Relaxed surfaces of Rb2CdGeS4 (Pca21)

Miller indices refer to the conventional cell with roughly a = 13.2 Å, b = 6.5 Å, c = 20.5 Å. A slab's termination, or an adsorbate's site, needn't be the most stable one. Unless it was free, the lattice is the bulk crystal's, which may come from another functional.

A (012) slab (16 Cd, 16 Ge, 32 Rb and 64 S atoms), relaxed in r2SCAN+rVV10 with the first 44 atoms held:
128
Lattice="13.2245 0 0 0 24.1921 0 0 0 26.8065" pbc="T T F"
Rb 10.03 7.825 11.561
Rb 9.807 19.921 11.561
Rb 7.33 1.332 11.939
Rb 12.506 13.428 11.939
S 10.8 0.12 12.051
S 9.037 12.216 12.051
Rb 0.718 1.182 12.172
Rb 5.894 13.278 12.172
S 12.712 6.291 12.521
S 7.125 18.387 12.521
S 6.383 4.255 12.605
S 0.229 16.351 12.605
Rb 3.417 7.07 12.734
Rb 3.195 19.166 12.734
Rb 10.194 3.737 12.845
Rb 9.643 15.833 12.845
S 4.133 10.387 13.064
S 2.479 22.483 13.064
Rb 7.255 9.431 13.351
Rb 12.582 21.527 13.351
Rb 0.643 9.364 13.456
Rb 5.969 21.46 13.456
Rb 3.581 3.002 13.987
Rb 3.031 15.098 13.987
S 10.746 9.498 14.444
S 9.091 21.594 14.444
S 9.047 6.408 14.515
Cd 9.781 11.825 14.511
S 10.79 18.504 14.515
Cd 10.056 23.921 14.511
S 5.685 0.444 14.61
S 12.995 2.998 14.558
S 0.927 12.54 14.61
S 6.842 15.094 14.558
Cd 0.048 5.497 14.85
Cd 6.661 5.555 14.759
Cd 6.564 17.593 14.85
Cd 13.176 17.651 14.759
Cd 3.169 11.411 15.154
Cd 3.444 23.507 15.154
S 5.378 7.646 15.31
S 1.234 19.742 15.31
S 8.862 1.737 15.444
S 10.975 13.833 15.444
Rb 0.642 11.917 8.439
Rb 5.971 24.013 8.439
Rb 3.417 6.445 8.678
Rb 3.195 18.541 8.678
S 9.047 0.912 8.893
S 13.155 6.339 8.93
S 10.789 13.008 8.893
S 6.682 18.435 8.93
S 5.747 3.951 9.019
S 0.865 16.047 9.019
S 9.102 9.776 9.08
S 10.735 21.872 9.08
Cd 10.001 3.078 9.477
Cd 9.836 15.174 9.477
S 5.191 11.304 9.607
S 1.421 23.4 9.607
Cd 6.76 9.433 9.706
Cd 13.077 21.529 9.706
S 8.916 5.232 10
S 10.921 17.328 10
Cd 13.163 8.452 10.108
S 2.368 9.217 10.087
Cd 6.674 20.548 10.108
S 4.244 21.313 10.087
Cd 3.848 2.958 10.245
Cd 2.764 15.054 10.245
S 12.352 3.145 10.257
Ge 10.047 11.384 10.264
S 7.485 15.241 10.257
Ge 9.79 23.48 10.264
Ge 6.786 5.161 10.611
Ge 13.05 17.257 10.611
Ge 0.097 5.057 10.74
S 5.993 7.271 10.712
Ge 6.515 17.153 10.74
S 0.619 19.367 10.712
S 12.045 10.476 10.897
S 7.792 22.572 10.897
Ge 3.526 10.894 11.009
Ge 3.086 22.99 11.009
S 4.301 0.684 11.086
S 2.311 12.78 11.086
S 2.219 4.503 11.247
S 4.393 16.599 11.247
S 2.488 5.626 15.497
S 7.444 11.725 15.53
S 4.124 17.722 15.497
S 12.393 23.821 15.53
Ge 10.113 7.887 15.863
Ge 9.724 19.983 15.863
Ge 0.082 1.543 16.242
Ge 6.762 1.548 16.248
Ge 6.53 13.639 16.242
Ge 13.075 13.644 16.248
S 2.368 9.259 16.253
S 4.244 21.355 16.253
S 5.989 3.681 16.383
S 0.624 15.777 16.383
S 2.261 1.059 16.475
S 11.992 6.854 16.517
Ge 3.49 7.346 16.504
S 4.351 13.155 16.475
S 7.845 18.95 16.517
Ge 3.122 19.442 16.504
Rb 10.318 4.149 16.988
Rb 9.519 16.245 16.988
S 9.127 8.625 17.65
S 10.709 20.721 17.65
Rb 5.533 10.105 17.715
Rb 1.079 22.201 17.715
Rb 12.916 9.576 17.937
Rb 6.92 21.672 17.937
Rb 9.692 12.072 18.075
Rb 10.145 24.168 18.075
S 6.803 0.711 18.226
S 12.635 2.206 18.185
Rb 2.857 3.786 18.203
Rb 6.937 6.249 18.207
S 13.034 12.807 18.226
S 7.202 14.302 18.185
Rb 3.755 15.882 18.203
Rb 12.9 18.345 18.207
S 3.876 7.024 18.608
S 2.736 19.12 18.608

A (100) slab (8 Cd, 8 Ge, 16 Rb and 32 S atoms), relaxed in r2SCAN+rVV10 with the first 32 atoms held:
64
Lattice="6.548 0 0 0 20.3409 0 0 0 30.8875" pbc="T T F"
Cd 0.054 13.769 12.186
Ge 3.331 16.299 12.265
S 5.387 5.857 12.367
S 2.334 4.192 12.651
Rb 3.336 11.272 12.781
Rb 0.139 18.846 12.856
S 2.588 7.977 13.065
S 5.825 1.542 13.372
S 3.96 16.608 14.387
S 2.454 0.453 14.616
S 5.937 9.634 14.562
S 0.721 13.184 14.573
Ge 0.412 1.099 15.234
Rb 0.679 6.163 15.168
Rb 3.972 3.421 15.333
Cd 3.656 8.631 15.306
Rb 3.972 13.592 15.555
Cd 3.656 18.802 15.581
Ge 0.412 11.27 15.654
Rb 0.679 16.333 15.719
S 0.721 3.013 16.315
S 2.454 10.624 16.271
S 5.937 19.805 16.325
S 3.96 6.438 16.501
S 5.825 11.713 17.516
S 2.588 18.147 17.823
Rb 0.139 8.676 18.032
Rb 3.336 1.102 18.107
S 2.334 14.362 18.237
S 5.387 16.028 18.521
Ge 3.331 6.129 18.622
Cd 0.054 3.599 18.702
S 6.014 13.089 7.696
Rb 2.769 12.672 7.945
S 0.761 9.671 7.984
Ge 6.279 11.374 8.993
Cd 2.78 8.88 9.221
Rb 5.865 15.948 9.346
S 2.659 6.466 9.85
S 4.337 10.662 9.88
S 0.923 11.853 10.822
S 3.872 18.053 11.052
Rb 6.428 8.603 11.241
Rb 3.151 1.028 11.532
S 4.159 14.317 11.649
Ge 3.202 6.155 11.949
S 1.122 16.045 12.151
Cd 6.491 3.747 12.569
Cd 6.491 13.917 18.318
S 1.122 5.875 18.736
Ge 3.202 16.325 18.938
S 4.159 4.146 19.238
Rb 3.151 11.199 19.356
Rb 6.428 18.773 19.647
S 3.872 7.882 19.836
S 0.923 1.683 20.066
S 4.337 0.492 21.007
S 2.659 16.637 21.038
Rb 5.865 5.777 21.541
Cd 2.78 19.05 21.667
Ge 6.279 1.204 21.894
Rb 2.769 2.501 22.943
S 0.761 19.842 22.904
S 6.014 2.919 23.192

A (012) slab (16 Cd, 16 Ge, 32 Rb and 64 S atoms), relaxed in r2SCAN+rVV10 with the first 44 atoms held:
128
Lattice="13.2245 0 0 0 24.1921 0 0 0 26.9112" pbc="T T F"
Rb 10.03 11.369 11.561
Rb 9.807 23.465 11.561
Rb 7.33 4.876 11.939
Rb 12.506 16.972 11.939
S 10.8 3.665 12.051
S 9.037 15.761 12.051
Rb 0.718 4.726 12.172
Rb 5.894 16.822 12.172
S 12.712 9.835 12.521
S 7.125 21.931 12.521
S 6.383 7.8 12.605
S 0.229 19.896 12.605
Rb 3.417 10.614 12.734
Rb 3.195 22.71 12.734
Rb 10.194 7.282 12.845
Rb 9.643 19.378 12.845
S 2.479 1.835 13.064
S 4.133 13.931 13.064
Rb 12.582 0.88 13.351
Rb 7.255 12.976 13.351
Rb 5.969 0.812 13.456
Rb 0.643 12.908 13.456
Rb 3.581 6.547 13.987
Rb 3.031 18.643 13.987
S 9.091 0.947 14.444
S 10.746 13.043 14.444
Cd 10.056 3.273 14.511
S 9.047 9.953 14.515
Cd 9.781 15.369 14.511
S 10.79 22.049 14.515
S 5.685 3.988 14.61
S 12.995 6.543 14.558
S 0.927 16.084 14.61
S 6.842 18.639 14.558
Cd 0.048 9.041 14.85
Cd 6.661 9.099 14.759
Cd 6.564 21.137 14.85
Cd 13.176 21.196 14.759
Cd 3.444 2.859 15.154
Cd 3.169 14.956 15.154
S 5.378 11.191 15.31
S 1.234 23.287 15.31
S 8.862 5.282 15.444
S 10.975 17.378 15.444
Rb 0.665 15.479 8.447
Rb 3.182 22.166 8.626
Rb 3.435 10.013 8.683
S 8.96 4.449 8.933
S 13.171 9.885 8.939
S 10.812 16.575 8.926
S 6.681 22.102 8.934
S 5.748 7.634 9.004
S 0.848 19.608 9.021
S 10.729 1.232 9.092
S 9.106 13.342 9.075
Cd 9.979 6.576 9.478
Cd 9.796 18.73 9.466
S 1.443 2.772 9.622
S 5.197 14.87 9.617
Cd 13.068 0.943 9.709
Cd 6.763 12.988 9.718
Cd 6.64 0.193 9.862
S 8.944 8.768 10.049
S 10.908 20.862 10.035
Cd 13.151 11.988 10.108
S 2.357 12.791 10.107
Cd 3.941 6.424 10.164
Cd 2.769 18.643 10.223
S 7.449 18.848 10.233
S 4.2 0.565 10.276
Ge 9.757 2.851 10.258
S 12.337 6.699 10.285
Ge 10.063 14.931 10.26
Ge 6.806 8.737 10.623
Ge 13.045 20.83 10.609
Ge 0.136 8.582 10.742
Ge 6.502 20.787 10.706
S 0.595 22.93 10.734
S 6.054 10.87 10.814
S 12.053 14.024 10.908
Ge 3.123 2.368 11.002
Ge 3.523 14.463 11.004
S 7.893 1.87 11.079
S 2.338 16.368 11.12
S 2.261 8.019 11.188
S 4.394 20.169 11.245
S 4.268 4.255 11.253
S 2.481 9.187 15.524
S 12.361 3.175 15.61
S 7.48 15.313 15.64
S 4.142 21.184 15.634
Ge 10.105 11.424 15.861
Ge 9.754 23.546 15.853
Ge 6.752 5.148 16.245
Ge 13.059 17.191 16.214
Ge 0.087 5.101 16.251
S 2.388 12.829 16.306
Ge 6.538 17.239 16.267
S 4.175 0.67 16.393
S 5.954 7.257 16.371
S 0.491 19.352 16.397
S 2.262 4.589 16.505
S 11.981 10.397 16.528
Ge 3.502 10.894 16.52
S 4.372 16.693 16.523
S 7.858 22.497 16.539
Ge 3.082 22.93 16.538
Rb 9.667 19.833 16.901
Rb 10.338 7.689 16.95
Rb 7.129 1.453 17.185
S 9.123 12.208 17.641
S 10.681 0.117 17.658
Rb 1.099 1.616 17.728
Rb 5.569 13.568 17.689
Rb 12.819 13.196 17.753
Rb 10.17 3.653 18.142
Rb 9.682 15.666 18.106
Rb 12.847 22.001 18.146
S 12.671 5.804 18.199
Rb 2.871 7.331 18.205
Rb 6.972 9.774 18.195
S 13.131 16.426 18.241
S 7.222 18.02 18.191
S 6.802 4.404 18.269
Rb 2.639 18.523 18.514
Rb 5.747 21.12 18.518
S 3.917 10.571 18.621
S 2.704 22.46 18.646

A (201) slab (16 Cd, 16 Ge, 32 Rb and 64 S atoms), relaxed in r2SCAN+rVV10 with the first 50 atoms held:
128
Lattice="6.548 0 0 0 42.7773 0 0 0 29.4287" pbc="T T F"
Ge 6.136 19.303 12.315
Ge 0.412 40.692 12.315
Rb 0.139 5.985 12.633
Rb 6.409 27.373 12.633
S 0.721 0.069 12.751
S 5.827 21.458 12.751
S 2.588 14.446 13.003
S 3.96 35.835 13.003
Rb 3.212 8.875 13.125
Rb 3.336 30.263 13.125
Cd 2.892 16.901 13.461
Cd 3.656 38.29 13.461
S 0.611 18.085 13.858
S 5.937 39.474 13.858
Ge 3.331 3.745 13.983
Ge 3.217 25.134 13.983
S 5.827 11.247 14.238
S 0.721 32.635 14.238
S 1.161 3.597 14.406
S 3.96 5.828 14.414
Rb 5.869 14.596 14.355
S 5.387 24.986 14.406
S 2.588 27.217 14.414
Rb 0.679 35.985 14.355
Cd 0.054 1.363 14.84
Cd 6.494 22.752 14.84
Rb 2.576 11.938 15.047
Rb 3.212 20.193 15.046
Rb 3.972 33.327 15.047
Rb 3.336 41.582 15.046
S 4.214 2.101 15.19
S 2.334 23.489 15.19
S 0.611 7.868 15.326
S 5.937 29.257 15.326
S 3.96 16.972 15.795
S 2.588 38.36 15.795
Ge 6.136 9.76 15.858
Ge 0.412 31.149 15.858
Cd 2.892 7.144 16.343
Cd 3.656 28.533 16.343
S 4.094 9.337 16.645
S 2.454 30.726 16.645
S 5.825 21.193 16.696
S 0.723 42.581 16.696
Rb 5.869 4.754 16.976
Rb 0.679 26.142 16.976
S 1.161 15.172 17.114
Rb 0.139 18.145 17.143
S 5.387 36.56 17.114
Rb 6.409 39.534 17.143
S 0.43 8.916 7.684
S 6.118 30.305 7.684
Rb 0.55 12.253 8.4
Rb 5.998 33.642 8.4
Rb 3.685 9.415 8.467
Rb 2.863 30.804 8.467
Rb 3.3 17.883 9.063
Rb 3.248 39.271 9.063
S 5.998 5.618 9.217
S 0.55 27.007 9.217
S 2.606 14.654 9.298
S 3.942 36.043 9.298
Ge 0.286 7.699 9.46
Ge 6.262 29.088 9.46
S 0.499 19.218 10.294
S 6.049 40.607 10.294
Cd 3.849 5.589 10.445
Cd 2.699 26.978 10.445
S 2.26 7.424 10.501
S 4.288 28.813 10.501
Rb 0.569 2.843 11.037
S 5.373 13.151 10.992
Rb 0.137 16.043 11.044
Rb 5.979 24.232 11.037
S 1.175 34.54 10.992
Rb 6.41 37.432 11.044
S 5.623 8.696 11.051
S 2.332 11.374 11.053
Ge 3.165 13.463 11.057
S 0.925 30.085 11.051
S 4.216 32.762 11.053
Ge 3.383 34.852 11.057
Rb 4.022 0.087 11.794
S 3.809 3.424 11.756
Cd 6.465 10.971 11.806
Rb 2.526 21.475 11.794
S 2.739 24.813 11.756
Cd 0.083 32.36 11.806
S 4.049 18.551 12.007
S 2.499 39.94 12.007
S 4.152 13.495 17.38
Ge 3.336 15.579 17.433
S 2.396 34.884 17.38
Ge 3.212 36.968 17.433
S 0.688 10.725 17.59
Cd 0.03 13.075 17.595
S 5.86 32.114 17.59
Cd 6.518 34.464 17.595
S 2.346 20.61 18.067
S 4.202 41.999 18.067
S 2.471 5.488 18.184
S 4.077 26.877 18.184
Rb 2.747 2.106 18.37
Rb 3.801 23.494 18.37
Ge 0.322 21.367 18.658
Ge 6.226 42.756 18.658
S 5.905 2.126 19.12
S 0.643 23.515 19.12
Cd 3.833 19.027 19.208
Cd 2.715 40.416 19.208
S 3.923 16.545 19.314
S 2.625 37.934 19.314
Rb 3.541 10.598 19.418
Rb 3.007 31.987 19.418
S 5.583 5.927 19.93
S 0.965 27.316 19.93
S 5.923 20.067 20.139
S 0.625 41.455 20.139
Ge 3.361 5.94 20.215
Ge 3.187 27.329 20.215
Cd 0.466 3.972 20.412
Cd 6.082 25.36 20.412
S 2.975 7.878 21.159
S 3.573 29.266 21.159
S 2.673 4.188 21.426
S 3.875 25.577 21.426
Rb 6.474 7.589 22.353
Rb 0.074 28.978 22.353

A (101) slab (8 Cd, 8 Ge, 16 Rb and 32 S atoms), relaxed in r2SCAN+rVV10 with the first 22 atoms held:
64
Lattice="6.548 0 0 0 24.2619 0 0 0 28.0654" pbc="T T F"
S 4.214 18.97 11.918
S 4.094 14.764 12.308
Cd 0.054 6.595 12.631
Cd 2.892 12.568 12.585
Cd 0.054 18.778 12.712
Cd 3.656 0.587 12.816
S 4.214 7.398 12.778
S 0.723 16.355 12.758
S 5.937 1.833 12.893
S 3.96 22.359 13.01
Rb 3.336 4.177 13.494
Rb 5.869 10.423 13.815
Rb 0.679 22.854 14.277
Rb 3.336 17.009 14.572
S 0.723 5.57 14.828
S 2.588 11.38 14.782
Rb 6.409 14.091 14.846
S 0.721 19.589 15.032
S 2.588 1.26 15.052
Rb 2.576 8.214 15.447
Rb 3.972 20.466 15.633
Rb 6.409 2.742 16.05
Rb 3.083 0.545 8.335
S 6.034 1.946 9.106
S 3.327 8.016 9.167
Rb 5.935 18.913 9.164
Rb 6.485 9.464 9.293
S 6.052 15.567 9.339
Rb 2.724 14.545 9.443
S 3.857 21.647 9.366
Rb 3.911 4.902 9.823
Rb 6.337 23.411 10.646
S 0.591 4.835 10.883
Ge 0.336 2.63 11.009
S 2.485 1.912 11.059
Ge 3.243 8.71 11.214
S 4.039 10.807 11.166
Ge 6.145 14.923 11.413
Ge 3.35 20.946 11.365
S 1.131 20.692 11.493
S 0.547 12.912 11.669
S 1.218 8.787 12.13
S 4.134 5.373 16.322
S 5.698 8.363 16.586
Ge 6.19 6.158 16.654
Ge 3.252 12.207 16.723
S 2.589 14.391 16.743
S 5.367 24.095 16.679
Ge 3.213 0.393 16.961
Ge 0.538 18.663 17.06
S 5.408 12.272 17.2
S 6.21 16.598 17.182
S 2.389 22.608 17.449
Cd 0.313 10.21 17.541
Cd 3.826 16.281 17.666
Cd 2.678 4.129 17.837
Cd 6.514 22.299 17.774
S 2.613 18.418 17.896
S 0.571 5.348 18.47
S 2.354 11.16 18.478
S 2.729 1.747 18.616
S 6.049 19.998 18.573
Rb 0.625 13.943 19.212
Rb 3.047 20.8 19.92
